Relaxed surfaces of Ni3Sb (I4/mmm)

Miller indices refer to the conventional cell with roughly a = 3.7 Å, c = 14.9 Å. A slab's termination, or an adsorbate's site, needn't be the most stable one. Unless it was free, the lattice is the bulk crystal's, which may come from another functional.

A (114) slab (24 Ni and 8 Sb atoms, net moment 5.1 μB), relaxed in r2SCAN:
32
Lattice="5.1971 0 0 2.5986 9.0909 0 0 0 20.7961" pbc="T T F"
Sb 2.599 6.124 6.999
Sb 2.599 1.622 7.054
Ni 5.197 1.633 7.25
Ni 1.257 3.873 7.256
Ni 3.94 3.873 7.256
Ni 5.197 6.184 7.33
Ni 3.917 8.381 7.343
Ni 6.477 8.381 7.343
Ni 2.599 0.034 9.341
Ni 1.336 2.334 9.302
Ni 3.862 2.334 9.302
Sb 5.197 4.565 9.337
Ni 2.599 4.688 9.321
Ni 3.874 6.879 9.346
Ni 6.52 6.879 9.346
Sb 5.197 0.135 9.385
Sb 2.599 3.014 11.411
Ni 3.874 5.36 11.45
Ni 6.52 5.36 11.45
Ni 1.263 0.814 11.494
Ni 3.934 0.814 11.494
Ni 5.197 3.115 11.455
Ni 2.599 7.551 11.475
Sb 5.197 7.675 11.459
Ni 2.599 1.516 13.546
Ni 1.28 3.858 13.453
Ni 3.917 3.858 13.453
Ni 5.197 6.055 13.467
Ni 3.94 8.367 13.54
Ni 6.455 8.367 13.54
Sb 5.197 1.527 13.743
Sb 2.599 6.116 13.797

A (114) slab with F added as an adsorbate (1 F, 48 Ni and 16 Sb atoms, net moment 11.1 μB), relaxed in r2SCAN with the first 32 atoms held:
65
Lattice="2.5986 9.0909 0 -10.3943 0 0 0 0 20.7961" pbc="T T F"
Sb -7.796 6.124 5.749
Sb -2.599 6.124 5.749
Sb -7.796 1.622 5.804
Sb -2.599 1.622 5.804
Ni -5.197 1.633 6
Ni 0 1.633 6
Ni -9.137 3.873 6.006
Ni -6.455 3.873 6.006
Ni -3.94 3.873 6.006
Ni -1.257 3.873 6.006
Ni -5.197 6.184 6.08
Ni 0 6.184 6.08
Ni -6.477 8.381 6.093
Ni -3.917 8.381 6.093
Ni -1.28 8.381 6.093
Ni 1.28 8.381 6.093
Ni -7.796 0.034 8.091
Ni -2.599 0.034 8.091
Sb -5.197 0.135 8.135
Sb 0 0.135 8.135
Ni -9.059 2.334 8.052
Ni -6.533 2.334 8.052
Ni -3.862 2.334 8.052
Ni -1.336 2.334 8.052
Sb -5.197 4.565 8.087
Sb 0 4.565 8.087
Ni -7.796 4.688 8.071
Ni -2.599 4.688 8.071
Ni -6.52 6.879 8.096
Ni -3.874 6.879 8.096
Ni -1.323 6.879 8.096
Ni 1.323 6.879 8.096
Ni -9.128 0.81 10.237
Ni -6.463 0.808 10.237
Sb -7.793 3.009 10.154
Sb -2.6 3.007 10.15
Ni -5.196 3.111 10.193
Ni 0.001 3.111 10.199
Ni -1.332 5.345 10.189
Ni -6.519 5.364 10.192
Ni -3.874 5.358 10.195
Ni 1.333 5.351 10.185
Sb -5.196 7.671 10.206
Sb -0.001 7.677 10.219
Ni -3.936 0.801 10.263
Ni -1.261 0.802 10.263
Ni -2.575 7.548 10.282
Ni -7.819 7.552 10.281
Ni -9.094 3.834 12.2
Ni -6.475 3.846 12.194
Ni -3.932 3.85 12.202
Ni -1.284 3.84 12.207
Ni 0.004 5.965 12.161
Ni -5.198 6.057 12.212
Ni -7.793 1.511 12.295
Ni -2.603 1.619 12.283
Ni -6.451 8.37 12.298
Ni -3.943 8.365 12.299
Ni -1.281 8.341 12.376
Ni 1.28 8.346 12.375
Sb -5.217 1.548 12.485
Sb 0.019 1.553 12.485
Sb -7.766 6.071 12.549
Sb -2.625 6.065 12.549
F -0.001 8.537 13.828

A (114) slab with F added as an adsorbate (1 F, 48 Ni and 16 Sb atoms, net moment 9.6 μB), relaxed in r2SCAN with the first 32 atoms held:
65
Lattice="2.5986 9.0909 0 -10.3943 0 0 0 0 20.7961" pbc="T T F"
Sb -7.796 6.124 5.749
Sb -2.599 6.124 5.749
Sb -7.796 1.622 5.804
Sb -2.599 1.622 5.804
Ni -5.197 1.633 6
Ni 0 1.633 6
Ni -9.137 3.873 6.006
Ni -6.455 3.873 6.006
Ni -3.94 3.873 6.006
Ni -1.257 3.873 6.006
Ni -5.197 6.184 6.08
Ni 0 6.184 6.08
Ni -6.477 8.381 6.093
Ni -3.917 8.381 6.093
Ni -1.28 8.381 6.093
Ni 1.28 8.381 6.093
Ni -7.796 0.034 8.091
Ni -2.599 0.034 8.091
Sb -5.197 0.135 8.135
Sb 0 0.135 8.135
Ni -9.059 2.334 8.052
Ni -6.533 2.334 8.052
Ni -3.862 2.334 8.052
Ni -1.336 2.334 8.052
Sb -5.197 4.565 8.087
Sb 0 4.565 8.087
Ni -7.796 4.688 8.071
Ni -2.599 4.688 8.071
Ni -6.52 6.879 8.096
Ni -3.874 6.879 8.096
Ni -1.323 6.879 8.096
Ni 1.323 6.879 8.096
Sb -2.597 3.034 10.136
Ni -9.126 0.815 10.22
Ni -6.465 0.827 10.215
Sb -7.796 3.026 10.159
Ni -5.181 3.144 10.247
Ni -0.014 3.13 10.246
Ni -6.52 5.363 10.208
Ni -3.871 5.355 10.224
Ni -1.314 5.353 10.223
Ni 1.318 5.36 10.206
Ni -7.804 7.553 10.215
Ni -2.59 7.564 10.197
Sb -5.197 7.665 10.198
Sb 0 7.678 10.213
Ni -3.919 0.847 10.266
Ni -1.28 0.834 10.273
Ni -9.107 3.87 12.222
Ni -6.493 3.869 12.226
Ni -5.196 6.056 12.233
Ni 0.002 6.073 12.235
Ni -7.803 1.546 12.28
Ni -3.905 3.889 12.276
Ni -1.286 3.891 12.269
Ni -6.445 8.347 12.271
Ni -3.974 8.399 12.261
Ni -1.24 8.437 12.283
Ni 1.267 8.382 12.293
Ni -2.586 1.568 12.422
Sb -5.259 1.51 12.462
Sb 0.063 1.479 12.469
Sb -7.8 6.14 12.548
Sb -2.591 6.259 12.499
F -2.593 3.126 13.702
